Relaxed structures from a DFT study of the reaction GaH(g) + H* → GaH2* (insertion in a surface bond) at a surface Al atom on H-covered AlN(0001)

They can include metastable forms and reference structures, such as a clean host or a free molecule. Learned potentials proposed many of the starting structures, and made any amorphous part.

A slab (Al48B3F9GaH19N48), relaxed in r2SCAN+rVV10 with the first 45 atoms held:
128
Lattice="10.7519 0 0 -5.3759 9.3114 0 0 0 27.5" pbc="T T F"
F 3.006 1.156 6
F 8.248 2.026 6
F -0.502 3.026 6
F -2.37 4.259 6
F 2.872 5.129 6
F 4.874 6.13 6
F 3.006 7.363 6
F -2.504 8.233 6
F -0.502 9.234 6
B 3.584 0 6.457
B -1.792 3.104 6.457
B 3.584 6.208 6.457
H 8.96 0 6.987
H 0.896 1.552 6.987
H 6.272 1.552 6.987
H 3.584 3.104 6.987
H 0.896 4.656 6.987
H 6.272 4.656 6.987
H -1.792 6.208 6.987
H -4.48 7.76 6.987
H 0.896 7.76 6.987
N 3.584 0 7.997
N 8.96 0 7.997
N 0.896 1.552 7.997
N 6.272 1.552 7.997
N -1.792 3.104 7.997
N 3.584 3.104 7.997
N 0.896 4.656 7.997
N 6.272 4.656 7.997
N -1.792 6.208 7.997
N 3.584 6.208 7.997
N -4.48 7.76 7.997
N 0.896 7.76 7.997
Al 1.792 0 8.585
Al 7.168 0 8.585
Al -0.896 1.552 8.585
Al 4.48 1.552 8.585
Al 1.792 3.104 8.585
Al 7.168 3.104 8.585
Al -0.896 4.656 8.585
Al 4.48 4.656 8.585
Al -3.584 6.208 8.585
Al 1.792 6.208 8.585
Al -0.896 7.76 8.585
Al 4.48 7.76 8.585
N 7.166 0 10.462
N 9.855 1.548 10.474
N 4.486 1.554 10.464
N 1.792 3.102 10.461
N 7.162 3.103 10.478
N -0.899 4.662 10.474
N 4.484 4.654 10.473
N -3.583 6.208 10.462
N 1.789 6.213 10.474
N -0.892 7.753 10.468
N 4.483 7.764 10.478
N -3.589 9.307 10.465
Al 8.955 -0.001 11.092
Al 0.896 1.54 11.08
Al 6.268 1.549 11.097
Al 3.594 3.098 11.08
Al 8.958 3.104 11.089
Al 0.893 4.661 11.073
Al 6.275 4.659 11.092
Al -1.793 6.216 11.099
Al 3.585 6.208 11.089
Al -4.476 7.761 11.097
Al 0.889 7.764 11.099
Al -1.79 9.31 11.082
N 0.898 1.536 12.948
N 3.593 3.095 12.947
N 0.892 4.663 12.941
N 8.953 0.001 12.969
N 6.268 1.546 12.971
N -1.792 3.105 13.008
N 6.274 4.661 12.968
N -1.795 6.218 12.976
N 3.584 6.206 13.007
N -4.472 7.758 12.972
N 0.889 7.767 12.975
N -1.79 9.31 12.966
Al 1.794 3.1 13.522
Al 7.162 0.001 13.626
Al -0.877 1.525 13.568
Al 4.477 1.542 13.61
Al 7.134 3.1 13.578
Al 4.492 4.622 13.571
Al -0.884 4.688 13.566
Al -3.582 6.211 13.626
Al 1.76 6.214 13.564
Al -0.902 7.771 13.63
Al 4.5 7.787 13.577
Al -3.571 9.305 13.606
N 1.781 3.103 15.353
N 1.784 0.005 15.479
N 7.168 0 15.487
N -0.879 1.546 15.478
N 4.48 1.566 15.478
N 7.161 3.111 15.47
N 4.477 4.636 15.478
N -0.872 4.661 15.472
N -3.584 6.207 15.487
N 1.778 6.189 15.469
N -0.897 7.763 15.499
N 4.476 7.769 15.469
Al -1.794 3.108 15.732
Al 3.585 6.207 15.73
Al 0.935 1.571 16.041
Al 3.546 3.081 16.105
Al 0.925 4.612 16.059
Al 3.585 0.01 16.171
Al 6.263 1.544 16.173
Al 6.281 4.672 16.179
Al -1.799 6.225 16.181
Al -4.469 7.76 16.173
Al 0.887 7.772 16.179
Al 3.562 9.309 16.181
H 1.071 1.848 17.696
H 1.1 4.365 17.704
H 3.539 0.081 17.758
H 9.025 0.052 17.759
H 6.289 1.611 17.754
H 6.191 4.625 17.759
H -1.75 6.07 17.757
H 1 7.649 17.755
H 6.209 7.766 17.753
Ga 2.359 3.022 18.31
H 1.94 3.029 19.795
